Relaxed surfaces of SbPO5 (C2/c)

Miller indices refer to the conventional cell with roughly a = 6.8 Å, b = 8.0 Å, c = 7.0 Å, beta = 115.9°. A slab's termination, or an adsorbate's site, needn't be the most stable one. Unless it was free, the lattice is the bulk crystal's, which may come from another functional.

A (100) slab (40 O, 8 P and 8 Sb atoms), relaxed in r2SCAN+rVV10:
56
Lattice="7.0313 0 0 0 8.065 0 0 0 25.6019" pbc="T T F"
O 1.203 3.516 7.048
O 4.718 4.549 7.048
O 2.966 1.78 7.642
O 6.482 6.285 7.642
O 5.351 0.712 7.985
O 1.836 7.353 7.985
P 1.75 2.7 8.114
P 5.266 5.365 8.114
Sb 3.559 0.094 8.402
Sb 0.043 7.971 8.402
O 0.712 1.681 8.789
O 4.227 6.384 8.789
O 2.345 3.452 9.355
O 5.86 4.613 9.355
O 3.233 0.414 10.289
O 6.748 7.651 10.289
O 4.882 2.226 10.668
O 1.366 5.839 10.668
Sb 2.018 4.014 11.196
Sb 5.534 4.051 11.196
O 0.254 3.284 11.254
O 3.77 4.781 11.254
P 3.801 1.381 11.365
P 0.285 6.684 11.365
O 2.664 2.252 11.904
O 6.18 5.813 11.904
O 4.41 0.533 12.472
O 0.895 7.532 12.472
O 5.252 3.5 13.13
O 1.736 4.565 13.13
O 6.998 1.78 13.698
O 3.482 6.285 13.698
P 5.861 2.652 14.237
P 2.346 5.413 14.237
O 2.377 0.748 14.348
O 5.892 7.317 14.348
Sb 0.613 0.019 14.406
Sb 4.128 8.046 14.406
O 4.78 1.806 14.934
O 1.265 6.259 14.934
O 6.43 3.618 15.313
O 2.914 4.447 15.313
O 0.286 0.581 16.247
O 3.802 7.484 16.247
O 1.919 2.351 16.813
O 5.435 5.714 16.813
Sb 6.104 3.938 17.2
Sb 2.588 4.127 17.2
P 0.881 1.332 17.488
P 4.397 6.733 17.488
O 4.311 3.32 17.617
O 0.795 4.744 17.617
O 6.696 2.253 17.96
O 3.181 5.812 17.96
O 1.428 0.517 18.554
O 4.944 7.548 18.554

A (100) slab (60 O, 12 P and 12 Sb atoms), relaxed in r2SCAN+rVV10 with the first 28 atoms held:
84
Lattice="7.0313 0 0 0 8.065 0 0 0 31.6736" pbc="T T F"
O 5.286 3.563 13.212
O 1.77 4.501 13.212
O 6.976 1.796 13.737
O 3.46 6.269 13.737
Sb 0.582 0 14.319
Sb 4.098 0 14.319
O 2.34 0.752 14.319
P 5.856 2.675 14.319
P 2.34 5.389 14.319
O 5.856 7.313 14.319
O 4.735 1.796 14.9
O 1.22 6.269 14.9
O 6.425 3.563 15.426
O 2.91 4.501 15.426
O 0.303 0.469 16.248
O 3.819 7.596 16.248
O 1.994 2.236 16.773
O 5.509 5.829 16.773
P 0.873 1.357 17.355
O 4.389 3.281 17.355
Sb 2.631 4.032 17.355
Sb 6.147 4.032 17.355
O 0.873 4.784 17.355
P 4.389 6.708 17.355
O 6.784 2.236 17.936
O 3.269 5.829 17.936
O 1.443 0.469 18.462
O 4.959 7.596 18.462
O 1.183 3.575 7.131
O 4.699 4.49 7.131
O 2.933 1.797 7.635
O 6.448 6.268 7.635
O 5.334 0.713 7.934
O 1.818 7.352 7.934
P 1.732 2.713 8.16
P 5.248 5.352 8.16
Sb 3.539 0.099 8.361
Sb 0.024 7.966 8.361
O 0.686 1.67 8.792
O 4.201 6.395 8.792
O 2.343 3.405 9.425
O 5.859 4.659 9.425
O 3.208 0.457 10.239
O 6.723 7.608 10.239
O 4.897 2.237 10.686
O 1.381 5.828 10.686
P 3.797 1.383 11.333
O 0.256 3.285 11.296
Sb 2.022 4.008 11.265
Sb 5.537 4.056 11.265
O 3.771 4.78 11.296
P 0.281 6.682 11.333
O 2.681 2.238 11.93
O 6.197 5.827 11.93
O 4.4 0.478 12.402
O 0.884 7.587 12.402
O 2.329 3.555 19.271
O 5.845 4.51 19.271
O 4.048 1.794 19.743
O 0.532 6.271 19.743
P 2.932 2.649 20.341
P 6.448 5.416 20.341
Sb 4.707 0.024 20.409
O 6.473 0.747 20.378
O 2.958 7.317 20.378
Sb 1.192 8.041 20.409
O 1.832 1.795 20.988
O 5.348 6.27 20.988
O 3.521 3.576 21.434
O 0.006 4.489 21.434
O 4.386 0.627 22.248
O 0.87 7.438 22.248
O 6.043 2.362 22.881
O 2.528 5.703 22.881
Sb 3.189 3.933 23.313
Sb 6.705 4.132 23.313
P 4.997 1.32 23.514
P 1.481 6.745 23.514
O 1.395 3.32 23.739
O 4.911 4.745 23.739
O 3.796 2.236 24.039
O 0.281 5.829 24.039
O 5.546 0.458 24.542
O 2.03 7.607 24.542
